Relaxed structures: Ir(111) on Hf-ended SrHfO3(010) (orthorhombic perovskite structure)

The metal film is strained to fit the substrate, and the learned potential PET-MAD placed it. DFT then relaxed the substrate's upper half and the film's two nearest planes, with the rest of the film rigid.

The substrate's slab alone (12 Hf, 36 O and 12 Sr atoms), relaxed in r2SCAN+rVV10:
60
Lattice="5.7537 5.781 0 -11.5074 5.781 0 0 0 26.1957" pbc="T T F"
O -0.382 3.041 5.5
O -8.248 5.931 5.5
O -2.494 5.931 5.5
O 3.26 5.931 5.5
O -6.136 8.822 5.5
O -0.382 8.822 5.5
Sr -2.777 2.668 5.642
Sr -5.853 5.559 5.641
Sr -0.099 5.559 5.641
Sr -8.531 8.449 5.642
Sr -2.777 8.449 5.642
Sr -5.853 11.34 5.641
O -4.088 4.096 7.228
O 1.665 4.096 7.228
O -10.296 6.987 7.228
O -4.542 6.987 7.228
O 1.212 6.987 7.228
O -4.088 9.878 7.228
Hf 0.007 2.865 7.483
Hf -8.637 5.756 7.483
Hf -2.884 5.756 7.483
Hf 2.87 5.756 7.483
Hf -5.747 8.646 7.483
Hf 0.007 8.646 7.483
O -1.626 1.633 7.822
O -7.004 4.524 7.822
O -1.251 4.524 7.822
O 4.503 4.524 7.822
O -7.38 7.414 7.822
O -1.626 7.414 7.822
O -5.379 2.882 9.566
O 0.381 2.872 9.567
O 2.501 5.746 9.565
O -9.01 5.761 9.565
O -3.259 5.76 9.567
O -5.373 8.648 9.565
Sr -0.05 0.071 9.704
Sr -2.828 2.961 9.708
Sr 2.929 2.963 9.7
Sr -5.807 5.853 9.699
Sr -0.048 5.853 9.71
Sr -2.826 8.744 9.702
O -1.467 1.489 11.32
O -7.164 4.384 11.317
O -1.41 4.38 11.317
O 4.345 4.379 11.317
O -7.221 7.271 11.315
O -1.468 7.273 11.321
Hf -5.698 2.92 11.496
Hf 0.058 2.916 11.498
Hf -8.689 5.808 11.496
Hf -2.935 5.807 11.498
Hf 2.822 5.803 11.497
Hf -5.695 8.695 11.496
O 1.398 1.424 11.781
O -4.274 4.312 11.793
O 1.477 4.315 11.793
O -4.356 7.205 11.787
O 1.398 7.203 11.752
O -4.276 10.096 11.777

The substrate's slab alone (12 Hf, 36 O and 12 Sr atoms), relaxed in r2SCAN+rVV10:
60
Lattice="5.7537 5.781 0 -11.5074 5.781 0 0 0 26.1957" pbc="T T F"
O -0.382 3.041 5.5
O -8.248 5.931 5.5
O -2.494 5.931 5.5
O 3.26 5.931 5.5
O -6.136 8.822 5.5
O -0.382 8.822 5.5
Sr -2.777 2.668 5.642
Sr -5.853 5.559 5.641
Sr -0.099 5.559 5.641
Sr -8.531 8.449 5.642
Sr -2.777 8.449 5.642
Sr -5.853 11.34 5.641
O -4.088 4.096 7.228
O 1.665 4.096 7.228
O -10.296 6.987 7.228
O -4.542 6.987 7.228
O 1.212 6.987 7.228
O -4.088 9.878 7.228
Hf 0.007 2.865 7.483
Hf -8.637 5.756 7.483
Hf -2.884 5.756 7.483
Hf 2.87 5.756 7.483
Hf -5.747 8.646 7.483
Hf 0.007 8.646 7.483
O -1.626 1.633 7.822
O -7.004 4.524 7.822
O -1.251 4.524 7.822
O 4.503 4.524 7.822
O -7.38 7.414 7.822
O -1.626 7.414 7.822
O -5.369 2.862 9.562
O 0.384 2.862 9.562
O -9.018 5.752 9.561
O -3.264 5.752 9.561
O 2.49 5.752 9.561
O -5.369 8.643 9.562
Sr -0.06 0.102 9.686
Sr -2.82 2.993 9.685
Sr 2.934 2.993 9.685
Sr -5.814 5.883 9.686
Sr -0.06 5.884 9.686
Sr -2.82 8.774 9.685
O -1.487 1.511 11.303
O -7.15 4.402 11.305
O -1.396 4.402 11.305
O 4.358 4.402 11.305
O -7.241 7.293 11.303
O -1.487 7.293 11.303
Hf -5.697 2.924 11.493
Hf 0.057 2.924 11.493
Hf -8.694 5.814 11.493
Hf -2.94 5.814 11.493
Hf 2.814 5.814 11.493
Hf -5.696 8.705 11.493
O 1.364 1.398 11.789
O -4.248 4.29 11.788
O 1.505 4.29 11.788
O -4.39 7.179 11.789
O 1.364 7.179 11.789
O -4.248 10.071 11.788

The strained film alone (60 Ir atoms), relaxed in r2SCAN+rVV10:
60
Lattice="5.7537 5.781 0 -11.5074 5.781 0 0 0 26.1957" pbc="T T F"
Ir 1.449 1.544 14.191
Ir -1.236 2.315 14.191
Ir -3.922 3.086 14.191
Ir 3.367 3.471 14.191
Ir -6.607 3.857 14.191
Ir 0.681 4.242 14.191
Ir -2.004 5.013 14.191
Ir 5.284 5.398 14.191
Ir -4.689 5.784 14.191
Ir 2.599 6.169 14.191
Ir -7.374 6.555 14.191
Ir -0.086 6.94 14.191
Ir -2.771 7.711 14.191
Ir -5.456 8.482 14.191
Ir -3.538 10.409 14.191
Ir -0.1 1.174 16.336
Ir -2.785 1.945 16.336
Ir 1.818 3.101 16.336
Ir -0.867 3.872 16.336
Ir -3.552 4.643 16.336
Ir 3.736 5.028 16.336
Ir -6.237 5.413 16.336
Ir 1.051 5.799 16.336
Ir -8.922 6.184 16.336
Ir -1.634 6.57 16.336
Ir -4.319 7.341 16.336
Ir -7.004 8.111 16.336
Ir 0.284 8.497 16.336
Ir -2.401 9.268 16.336
Ir -5.086 10.038 16.336
Ir 0.27 2.725 18.494
Ir -2.415 3.496 18.494
Ir -5.1 4.266 18.494
Ir 2.188 4.652 18.494
Ir -7.785 5.037 18.494
Ir -0.497 5.423 18.494
Ir -10.47 5.808 18.494
Ir -3.182 6.193 18.494
Ir 4.106 6.579 18.494
Ir -5.867 6.964 18.494
Ir 1.421 7.349 18.494
Ir -8.552 7.735 18.494
Ir -1.264 8.12 18.494
Ir -3.949 8.891 18.494
Ir -6.635 9.662 18.494
Ir 1.421 1.569 20.708
Ir -1.264 2.339 20.708
Ir -3.949 3.11 20.708
Ir 3.339 3.496 20.708
Ir -6.635 3.881 20.708
Ir 0.654 4.266 20.708
Ir -2.032 5.037 20.708
Ir 5.256 5.422 20.708
Ir -4.717 5.808 20.708
Ir 2.571 6.193 20.708
Ir -7.402 6.579 20.708
Ir -0.114 6.964 20.708
Ir -2.799 7.735 20.708
Ir -5.484 8.506 20.708
Ir -3.566 10.433 20.708
